Relaxed crystal structures

RbAgS (Cmcm), relaxed in PBE:
{"group": "Cmcm", "cell": {"a": 6.574, "b": 12.141, "c": 5.928}, "sites": [["Ag", "4a", 0, 0, 0], ["S", "4c", 0, 0.1528, 0.25], ["Rb", "4c", 0, 0.7056, 0.25]]}

Ag2Mg3S4 (I222), relaxed in PBE:
{"group": "I222", "cell": {"a": 5.894, "b": 11.521, "c": 6.27}, "sites": [["Ag", "4i", 0, 0, 0.275], ["Mg", "2b", 0.5, 0, 0], ["Mg", "4g", 0, 0.256, 0], ["S", "8k", 0.282, 0.1422, 0.2155]]}
